Relaxed crystal structures

BiSb (R3m), relaxed in optB86b-vdW:
{"group": "R3m", "cell": {"a": 4.458, "c": 11.606}, "sites": [["Bi", "3a", 0, 0, 0], ["Sb", "3a", 0, 0, 0.4693]]}

BN (R3m), relaxed in optB86b-vdW:
{"group": "R3m", "cell": {"a": 2.512, "c": 9.73}, "sites": [["B", "3a", 0, 0, 0], ["N", "3a", 0, 0, 0.3329]]}

InF (R3m), relaxed in optB86b-vdW:
{"group": "R3m", "cell": {"a": 3.593, "c": 11.516}, "sites": [["In", "3a", 0, 0, 0], ["F", "3a", 0, 0, 0.4503]]}

CuCl (F-43m), relaxed in optB86b-vdW:
{"group": "F-43m", "cell": {"a": 5.366}, "sites": [["Cu", "4a", 0, 0, 0], ["Cl", "4c", 0.25, 0.25, 0.25]]}

AsP (R3m), relaxed in optB86b-vdW:
{"group": "R3m", "cell": {"a": 3.656, "c": 9.967}, "sites": [["As", "3a", 0, 0, 0], ["P", "3a", 0, 0, 0.4559]]}

LaN (R3m), relaxed in optB86b-vdW:
{"group": "R3m", "cell": {"a": 3.743, "c": 9.135}, "sites": [["La", "3a", 0, 0, 0], ["N", "3a", 0, 0, 0.4745]]}

AcN (R3m), relaxed in optB86b-vdW:
{"group": "R3m", "cell": {"a": 3.904, "c": 9.542}, "sites": [["Ac", "3a", 0, 0, 0], ["N", "3a", 0, 0, 0.4719]]}

PrN (R3m), relaxed in optB86b-vdW:
{"group": "R3m", "cell": {"a": 3.674, "c": 8.99}, "sites": [["Pr", "3a", 0, 0, 0], ["N", "3a", 0, 0, 0.4884]]}

NdN (R3m), relaxed in optB86b-vdW:
{"group": "R3m", "cell": {"a": 3.635, "c": 8.895}, "sites": [["Nd", "3a", 0, 0, 0], ["N", "3a", 0, 0, 0.4902]]}
